Relaxed point defects in MgAl2Te4 (Pna21)

Each is one defect in a periodic cell, named by the atoms that it adds and removes. Nearby atoms may have rearranged, and its site needn't be the most stable one. Unless it was free, the lattice is the bulk crystal's, which may come from another functional.

Al in place of one Te atom (Al17Mg8Te31, charge -2, atomic moments summing to 0.3 μB), loosely relaxed in r2SCAN+rVV10:
56
Lattice="0 8.7065 -7.0525 0 8.7065 7.0525 14.7651 0 0" pbc="T T T"
Te 1.163 10.883 -4.574
Te 8.483 10.855 -4.517
Te 8.596 6.333 -4.432
Te 1.171 6.719 -4.447
Te 12.44 8.532 -4.42
Te 4.976 8.737 -4.238
Al 13.52 10.761 -3.568
Mg 2.482 4.482 -3.473
Mg 9.84 8.642 -3.485
Al 2.422 8.831 -3.525
Al 6.018 11.039 -3.508
Al 9.83 12.907 -3.539
Te 13.639 6.531 -1.155
Te 6.253 15.237 -0.989
Te 13.69 15.256 -1.025
Te 13.592 2 -0.933
Te 6.212 2.399 -0.875
Te 9.724 4.145 -0.87
Te 6.227 6.546 -0.946
Te 2.293 8.93 -0.929
Te 13.599 10.7 -0.93
Te 6.227 11.045 -0.87
Te 9.732 12.838 -0.888
Te 2.394 4.508 -0.715
Te 9.818 8.658 -0.68
Te 2.453 13.107 -0.685
Al 12.391 8.528 -0.053
Mg 4.935 0.096 0.017
Mg 12.367 4.346 -0.032
Al 8.675 6.376 0.009
Mg 12.359 13.016 -0.029
Al 4.963 13.161 0.044
Al 8.705 15.083 -0.023
Al 1.405 15.429 -0.017
Al 12.364 17.287 -0.002
Al 4.879 4.478 0.055
Mg 4.845 8.788 0.065
Al 1.22 6.772 0.289
Te 1.197 10.984 2.537
Te 8.56 6.336 2.648
Te 12.653 8.409 2.599
Te 8.523 10.83 2.567
Te 4.951 4.553 2.695
Te 5.114 13.279 2.674
Te 12.362 4.331 2.783
Al 0.791 6.69 2.779
Te 4.847 8.75 2.841
Te 12.335 12.972 2.766
Mg 2.213 4.574 3.541
Al 2.193 8.642 3.511
Mg 9.988 8.601 3.461
Al 13.556 10.741 3.474
Al 6.025 10.975 3.538
Al 9.821 12.899 3.538
Te 2.348 8.99 6.216
Te 9.841 8.635 6.28

Al in place of one Mg atom (Al33Mg15Te64, charge +1), relaxed in r2SCAN+rVV10:
112
Lattice="0 -8.7065 -14.105 0 8.7065 -14.105 14.7651 -8.7065 0" pbc="T T T"
Te 8.512 -6.504 -25.71
Te 12.431 -8.911 -25.565
Te 5.05 -4.128 -25.552
Te 1.145 -2.016 -25.57
Al 13.435 -6.663 -24.691
Al 9.811 -4.452 -24.677
Al 2.386 0.116 -24.709
Te 13.631 -10.863 -22.185
Te 6.241 -2.186 -22.181
Te 13.606 -6.699 -22.064
Te 6.227 -6.352 -22.058
Te 2.352 0.209 -22.081
Te 9.705 -4.553 -22.043
Te 9.792 -8.734 -21.87
Te 2.408 -4.323 -21.855
Al 12.331 -8.807 -21.155
Mg 12.321 -4.4 -21.156
Al 8.691 -2.309 -21.172
Al 1.307 -2.026 -21.179
Al 4.949 -4.249 -21.148
Mg 4.946 0.05 -21.136
Te 1.132 2.164 -18.664
Te 1.142 -6.547 -18.63
Te 8.519 -6.518 -18.637
Te 12.453 -8.912 -18.521
Te 5.068 -4.174 -18.501
Te 8.534 -2.345 -18.542
Te 1.173 -1.988 -18.548
Te 4.984 -8.712 -18.364
Te 12.35 -4.382 -18.351
Te 12.353 -13.093 -18.339
Te 4.978 0.038 -18.338
Al 6.076 -6.431 -17.665
Mg 9.846 -8.763 -17.633
Al 13.458 -6.668 -17.642
Al 9.815 -4.443 -17.628
Mg 2.445 -4.284 -17.637
Mg 9.824 -0.051 -17.634
Al 2.437 0.117 -17.626
Al 6.078 2.33 -17.645
Mg 2.443 4.402 -17.646
Te 13.631 -10.86 -15.129
Te 6.184 -10.775 -15.057
Te 6.246 -2.233 -15.127
Te 13.639 -2.131 -15.129
Te 13.609 -15.406 -15.004
Te 9.659 -13.208 -14.986
Te 2.399 -8.503 -14.954
Te 13.616 -6.691 -15.011
Te 6.18 -6.458 -14.968
Te 9.689 -4.561 -14.993
Te 2.331 0.209 -14.992
Te 6.206 2.41 -15.009
Te 9.807 -8.689 -14.828
Te 2.401 -4.326 -14.832
Te 9.783 -0.025 -14.829
Te 2.392 4.391 -14.833
Mg 12.302 -13.1 -14.106
Al 8.712 -10.947 -14.079
Al 12.347 -8.797 -14.092
Al 4.899 -8.629 -14.111
Mg 12.317 -4.401 -14.108
Al 4.915 -4.253 -14.074
Al 8.693 -2.315 -14.106
Al 1.304 -2.026 -14.112
Al 12.315 -0.089 -14.089
Mg 4.948 0.059 -14.112
Al 4.898 4.477 -14.064
Al 1.29 6.65 -14.08
Te 1.115 -6.528 -11.613
Te 8.536 -6.506 -11.611
Te 1.132 2.165 -11.603
Te 8.532 -11.033 -11.465
Te 12.446 -8.909 -11.46
Te 5.047 -4.136 -11.456
Te 8.538 -2.344 -11.478
Te 1.162 -1.995 -11.484
Te 4.946 -8.654 -11.435
Te 12.345 -13.08 -11.303
Te 12.357 -4.379 -11.305
Te 4.972 0.043 -11.308
Mg 9.84 -8.747 -10.557
Al 13.458 -6.665 -10.582
Al 6.105 -6.361 -10.622
Al 9.826 -4.441 -10.566
Mg 2.426 -4.292 -10.563
Mg 9.816 -0.042 -10.568
Al 2.436 0.113 -10.574
Al 6.077 2.324 -10.585
Mg 2.439 4.39 -10.55
Te 13.634 -10.864 -8.073
Te 6.255 -2.196 -8.088
Te 13.604 -6.696 -7.951
Te 6.209 -6.372 -7.996
Te 9.707 -4.557 -7.932
Te 2.324 0.215 -7.937
Te 9.792 -8.725 -7.762
Te 2.407 -4.317 -7.765
Al 4.947 -4.246 -7.066
Al 8.689 -2.314 -7.06
Al 1.306 -2.024 -7.059
Mg 4.941 0.048 -7.077
Al 12.332 -8.808 -7.048
Mg 12.323 -4.4 -7.043
Te 8.519 -6.507 -4.544
Te 12.438 -8.914 -4.413
Te 5.057 -4.146 -4.426
Te 8.538 -2.34 -4.425
Te 1.161 -1.994 -4.416
Al 13.449 -6.678 -3.532
Al 9.811 -4.445 -3.52
Al 2.458 0.106 -3.549

Mg in place of one Al atom (Al31Mg17Te64, charge -1), relaxed in r2SCAN+rVV10:
112
Lattice="0 -8.7065 -14.105 0 8.7065 -14.105 14.7651 -8.7065 0" pbc="T T T"
Te 8.51 -6.518 -25.704
Te 12.444 -8.908 -25.57
Te 5.053 -4.146 -25.573
Te 1.165 -1.999 -25.595
Al 13.465 -6.674 -24.692
Al 9.817 -4.461 -24.689
Al 2.441 0.111 -24.686
Te 13.629 -10.868 -22.177
Te 6.242 -2.205 -22.17
Te 13.598 -6.704 -22.058
Te 6.211 -6.36 -22.072
Te 9.71 -4.56 -22.058
Te 2.321 0.203 -22.05
Te 9.796 -8.745 -21.888
Te 2.413 -4.318 -21.886
Mg 12.318 -4.405 -21.15
Al 8.689 -2.325 -21.169
Al 1.309 -2.034 -21.169
Mg 4.931 0.045 -21.153
Al 12.326 -8.812 -21.149
Al 4.945 -4.26 -21.127
Te 8.53 -6.517 -18.69
Te 1.127 2.16 -18.645
Te 12.44 -8.918 -18.516
Te 5.055 -4.202 -18.502
Te 8.545 -2.359 -18.547
Te 1.171 -2.006 -18.546
Te 12.354 -13.101 -18.354
Te 4.959 -8.712 -18.385
Te 12.35 -4.389 -18.35
Te 4.957 0.033 -18.361
Mg 9.824 -8.743 -17.62
Al 13.453 -6.674 -17.636
Al 6.097 -6.451 -17.618
Al 9.807 -4.471 -17.624
Mg 2.429 -4.309 -17.589
Mg 9.814 -0.061 -17.615
Al 2.43 0.102 -17.616
Al 6.064 2.314 -17.638
Mg 2.44 4.408 -17.631
Te 6.325 -2.09 -15.209
Te 6.239 -10.907 -15.127
Te 13.588 -10.839 -15.131
Te 6.321 -6.454 -15.051
Te 13.642 -2.159 -15.125
Te 13.626 -15.403 -15.011
Te 9.71 -13.259 -14.986
Te 2.339 -8.501 -14.994
Te 13.593 -6.699 -15.006
Te 9.706 -4.529 -14.992
Te 2.322 0.182 -14.988
Te 6.205 2.354 -15.01
Te 9.775 -8.721 -14.817
Te 2.269 -4.361 -14.844
Te 9.841 -0.007 -14.819
Te 2.409 4.384 -14.827
Mg 12.332 -13.106 -14.114
Al 8.679 -11.017 -14.121
Al 12.306 -8.804 -14.1
Mg 4.968 -8.63 -14.117
Mg 12.313 -4.397 -14.111
Mg 4.949 -4.247 -14.12
Al 8.67 -2.271 -14.139
Al 1.284 -2.077 -14.149
Al 12.354 -0.093 -14.104
Mg 4.96 0.023 -14.126
Al 4.947 4.458 -14.105
Al 1.317 6.676 -14.12
Te 1.133 -6.539 -11.593
Te 8.49 -6.507 -11.586
Te 1.127 2.163 -11.602
Te 8.549 -11.055 -11.486
Te 12.428 -8.909 -11.464
Te 8.545 -2.346 -11.496
Te 1.152 -2.009 -11.502
Te 5.057 -4.129 -11.353
Te 12.354 -13.099 -11.307
Te 4.971 -8.662 -11.297
Te 12.344 -4.392 -11.306
Te 4.964 0.03 -11.31
Mg 9.813 -8.741 -10.584
Al 13.452 -6.673 -10.591
Al 6.041 -6.353 -10.551
Al 9.802 -4.457 -10.583
Mg 2.465 -4.292 -10.563
Mg 9.825 -0.062 -10.587
Al 2.425 0.09 -10.594
Al 6.061 2.313 -10.596
Mg 2.441 4.407 -10.582
Te 13.629 -10.868 -8.069
Te 6.255 -2.193 -8.063
Te 13.595 -6.706 -7.959
Te 2.318 0.196 -7.957
Te 6.23 -6.376 -7.916
Te 9.705 -4.551 -7.942
Te 9.792 -8.745 -7.78
Te 2.398 -4.326 -7.749
Mg 12.316 -4.407 -7.051
Al 8.686 -2.317 -7.05
Al 1.307 -2.038 -7.054
Mg 4.93 0.046 -7.064
Al 12.325 -8.814 -7.045
Al 4.946 -4.258 -7.048
Te 1.131 2.152 -4.568
Te 8.512 -6.518 -4.538
Te 12.427 -8.914 -4.411
Te 5.055 -4.148 -4.409
Te 8.558 -2.351 -4.418
Te 1.151 -2 -4.424
Al 13.469 -6.679 -3.535
Al 9.82 -4.467 -3.515
Al 2.438 0.108 -3.525
